Relaxed surfaces of YGeAsO6 (P-31c)

Miller indices refer to the conventional cell with roughly a = 4.9 Å, c = 9.8 Å. A slab's termination, or an adsorbate's site, needn't be the most stable one. Unless it was free, the lattice is the bulk crystal's, which may come from another functional.

A (10-12) slab (8 As, 8 Ge, 48 O and 8 Y atoms), relaxed in r2SCAN:
72
Lattice="4.8859 0 0 0 12.9499 0 0 0 27.1179" pbc="T T F"
O 3.877 3.806 7.698
O 1.468 10.199 7.724
O 3.058 6.294 7.848
O 0.616 12.825 7.84
O 1.584 3.146 8.374
As 2.557 4.755 8.419
O 3.961 9.565 8.414
Ge 0.091 11.242 8.391
Y 2.276 0.921 8.709
Y 4.756 7.438 8.767
O 0.926 5.382 8.943
O 3.282 11.81 8.948
Ge 0.023 3.705 9.21
As 2.44 10.165 9.207
O 1.836 8.447 9.622
O 4.271 1.969 9.664
O 3.352 4.627 9.984
O 0.961 11.038 9.992
O 1.557 0.99 10.801
O 4.062 7.433 10.851
O 3.134 10.038 10.928
O 0.693 3.536 10.982
As 0.032 1.866 11.356
Ge 2.471 8.332 11.376
O 4.063 0.263 11.674
O 1.551 6.705 11.736
Y 4.857 11.068 12.017
Y 2.416 4.59 12.063
O 3.435 2.546 12.196
O 0.926 8.993 12.23
Ge 2.487 0.928 12.452
As 0.04 7.407 12.487
O 4.257 5.746 12.867
O 1.819 12.172 12.891
O 0.937 1.872 12.962
O 3.425 8.32 13.008
O 3.904 11.175 14.109
O 1.506 4.673 14.156
O 0.624 7.322 14.227
O 3.072 0.798 14.251
As 2.403 12.087 14.631
Ge 4.842 5.616 14.666
O 3.893 3.998 14.922
O 1.517 10.501 14.888
Y 0.027 1.954 15.055
Y 2.472 8.426 15.101
O 3.266 6.281 15.444
O 0.892 12.789 15.382
Ge 4.858 11.162 15.742
As 2.411 4.679 15.762
O 1.75 3.008 16.136
O 4.195 9.456 16.19
O 0.886 5.554 16.317
O 3.267 12.062 16.267
O 3.977 1.917 17.134
O 1.482 8.457 17.126
O 3.058 4.575 17.453
O 0.607 11.047 17.496
Ge 2.42 2.839 17.908
As 0.003 9.329 17.911
O 1.517 1.162 18.175
O 4.046 7.684 18.17
Y 0.167 5.624 18.409
Y 2.573 12.057 18.351
As 4.772 1.789 18.699
O 0.859 3.398 18.744
Ge 2.352 8.252 18.727
O 3.368 9.929 18.704
O 4.271 0.25 19.27
O 1.827 6.67 19.278
O 3.452 2.739 19.42
O 0.975 9.295 19.394

A (11-24) slab (12 As, 12 Ge, 72 O and 12 Y atoms), relaxed in r2SCAN:
108
Lattice="8.4626 0 0 0 13.8409 0 0 0 24.5145" pbc="T T F"
O 0.061 4.36 7.47
O 8.401 11.281 7.47
O 5.913 4.638 7.811
O 2.549 11.559 7.811
O 6.151 1.753 7.882
O 2.779 2.35 7.942
O 2.372 5.002 7.939
O 2.312 8.673 7.882
O 5.683 9.27 7.942
O 6.09 11.923 7.939
Ge 7.108 3.229 8.043
Ge 1.355 10.15 8.043
O 0.205 2.094 8.138
Y 0.456 6.813 8.088
O 8.258 9.015 8.138
Y 8.006 13.734 8.088
As 1.49 3.416 8.182
As 6.973 10.337 8.182
O 4.397 6.349 9.306
O 4.066 13.27 9.306
Y 4.37 1.708 9.389
O 7.104 6.453 9.416
Y 4.093 8.628 9.389
O 1.358 13.374 9.416
As 5.755 5.144 9.508
As 2.708 12.064 9.508
Ge 2.92 5.202 9.715
O 1.718 6.663 9.734
Ge 5.542 12.122 9.715
O 6.745 13.584 9.734
O 6.951 3.704 9.794
O 1.512 10.624 9.794
O 1.5 3.813 9.898
O 4.322 3.994 9.918
O 6.962 10.734 9.898
O 4.141 10.914 9.918
O 8.34 1.212 11.119
O 0.122 8.132 11.119
O 2.65 1.331 11.197
O 5.813 8.251 11.197
Ge 1.305 0.005 11.284
O 5.948 5.474 11.32
Ge 7.158 6.925 11.284
O 2.515 12.394 11.32
O 5.742 1.377 11.378
O 2.72 8.298 11.378
As 6.964 0.046 11.535
Y 8.307 3.518 11.55
As 1.499 6.967 11.535
Y 0.155 10.439 11.55
O 2.753 5.597 11.551
O 5.71 12.518 11.551
O 0.144 5.766 11.672
O 8.319 12.686 11.672
O 4.088 2.858 12.842
O 4.375 9.778 12.842
As 2.732 1.657 12.979
O 1.479 3.026 12.963
Y 4.387 5.105 12.965
As 5.73 8.577 12.979
O 6.984 9.947 12.963
Y 4.076 12.026 12.965
O 1.511 0.326 13.136
O 6.951 7.246 13.136
Ge 5.536 1.698 13.231
O 6.746 3.15 13.195
Ge 2.927 8.619 13.231
O 1.717 10.07 13.195
O 6.881 0.372 13.317
O 1.582 7.293 13.317
O 4.109 0.491 13.396
O 4.354 7.412 13.396
O 8.372 4.63 14.597
O 2.731 4.81 14.616
O 0.091 11.55 14.597
O 5.732 11.731 14.616
O 5.743 4.92 14.72
O 2.719 11.84 14.72
O 2.514 1.96 14.78
Ge 1.311 3.422 14.8
O 5.949 8.881 14.78
Ge 7.152 10.342 14.8
As 6.939 3.48 15.006
As 1.524 10.4 15.006
O 5.59 2.17 15.098
Y 8.324 6.916 15.125
O 2.873 9.091 15.098
Y 0.138 13.836 15.125
O 8.297 2.274 15.209
O 0.165 9.195 15.209
As 2.742 5.207 16.332
As 5.721 12.128 16.332
Y 3.775 1.81 16.426
O 4.027 6.529 16.377
Y 4.687 8.731 16.426
O 4.436 13.45 16.377
Ge 5.586 5.394 16.471
Ge 2.877 12.315 16.471
O 1.859 3.621 16.575
O 1.452 6.274 16.572
O 6.543 6.871 16.633
O 6.604 10.542 16.575
O 7.011 13.194 16.572
O 1.919 13.791 16.633
O 6.78 3.985 16.703
O 1.682 10.906 16.703
O 4.17 4.263 17.044
O 4.293 11.184 17.044

A (10-13) slab (8 As, 8 Ge, 48 O and 8 Y atoms), relaxed in r2SCAN with the first 28 atoms held:
72
Lattice="4.8859 0 0 2.4429 16.038 0 0 0 25.3668" pbc="T T F"
Y 2.443 9.34 10.733
O 6.394 11.432 10.907
Ge 2.443 13.07 10.949
O 3.076 14.847 10.884
O 5.76 6.38 11.23
O 3.951 2.634 11.508
O 4.252 10.233 11.832
As 4.886 11.954 11.811
O 5.76 13.565 11.874
Y 4.886 15.685 12.026
O 1.569 1.766 12.178
As 2.443 3.377 12.242
O 3.076 5.098 12.22
O 3.378 12.697 12.545
O 1.569 8.951 12.822
Ge 4.886 2.261 13.104
O 0.935 3.899 13.146
O 4.252 0.484 13.168
Y 4.886 5.991 13.319
O 3.951 8.083 13.493
Ge 4.886 9.721 13.535
O 5.519 11.498 13.47
O 3.317 3.031 13.816
O 3.951 15.324 14.094
O 1.81 6.884 14.418
As 2.443 8.605 14.397
O 3.317 10.216 14.46
Y 2.443 12.336 14.612
O 5.412 10.592 7.523
O 6.412 15.556 7.682
O 4.321 7.493 7.949
O 3.108 2.077 8.315
Ge 4.625 9.234 8.295
Y 4.944 12.508 8.336
O 4.013 14.757 8.289
Ge 2.582 0.42 8.52
O 1.432 5.974 8.895
O 3.221 10.055 8.885
As 2.5 15.271 9.138
O 0.892 0.869 9.198
O 6.776 13.465 9.202
Y 4.708 3.004 9.416
O 3.96 5.134 9.5
As 4.881 6.767 9.541
O 5.521 8.561 9.751
O 5.883 15.959 10.054
O 4.041 12.337 10.272
Ge 2.393 5.629 10.424
O 3.382 7.249 10.518
O 1.799 3.803 10.589
O 0.623 1.792 14.843
As 0.031 0.024 14.883
O 6.436 14.451 14.887
O 5.794 9.343 15.149
O 3.878 5.64 15.342
O 4.328 12.985 15.607
O 3.385 0.558 15.812
Y 2.553 2.639 15.816
Ge 4.864 14.956 15.782
O 2.985 8.225 16.128
O 1.413 4.745 16.213
Ge 2.323 6.399 16.203
O 3.353 15.727 16.418
O 6.622 11.793 16.618
As 4.666 5.226 16.849
Y 4.796 9.06 16.986
O 4.161 3.625 17.112
O 5.663 6.911 17.094
As 5.154 12.469 17.053
O 5.304 14.092 17.55
O 3.368 6.092 17.714
O 4.401 11.13 17.78

A (10-11) slab (6 As, 6 Ge, 36 O and 6 Y atoms), relaxed in r2SCAN with the first 20 atoms held:
54
Lattice="4.8859 0 0 2.4429 10.6765 0 0 0 26.7673" pbc="T T F"
O 3.378 5.409 11.348
O 4.012 3.074 11.535
O 5.519 10.537 11.835
Ge 2.443 3.955 12.105
Y 4.886 1.146 12.429
O 5.76 4.974 12.355
O 6.455 7.995 12.502
Ge 4.886 9.014 12.752
O 1.81 2.432 13.022
O 3.317 9.895 13.322
O 3.951 7.56 13.51
O 3.076 4.332 13.842
As 2.443 8.455 14.047
O 5.821 9.46 14.33
O 3.951 1.832 14.412
Y 4.886 5.646 14.371
As 2.443 2.837 14.695
O 1.81 6.96 14.9
O 0.935 3.732 15.233
O 1.569 1.397 15.42
O 1.215 4.617 7.441
O 0.521 1.445 7.933
O 3.622 6.618 8.208
Ge 4.867 5.451 8.282
Y 2.045 2.825 8.496
O 3.838 9.599 8.74
Ge 4.901 0.147 8.978
O 4.134 4.029 9.195
O 3.212 0.891 9.365
O 6.35 9.272 9.53
O 5.614 5.946 9.926
Y 2.679 7.37 10.039
As 4.848 10.103 10.118
O 0.914 0.503 10.552
O 1.474 3.474 10.55
As 4.865 4.508 10.824
O 4.253 8.626 11.05
O 3.035 8.895 15.751
Ge 4.9 2.291 15.953
Y 4.906 10.085 16.195
O 3.334 3.297 16.254
O 3.913 6.211 16.332
Ge 2.377 7.378 16.671
O 4.177 0.814 16.982
O 5.69 8.193 17.267
O 1.46 5.906 17.454
O 0.716 2.725 17.706
As 4.729 6.682 17.821
Y 2.639 4.085 18.179
O 3.389 7.783 18.161
As 4.722 1.443 18.583
O 4.297 5.407 18.879
O 3.439 2.297 19.23
O 0.789 0.356 19.295
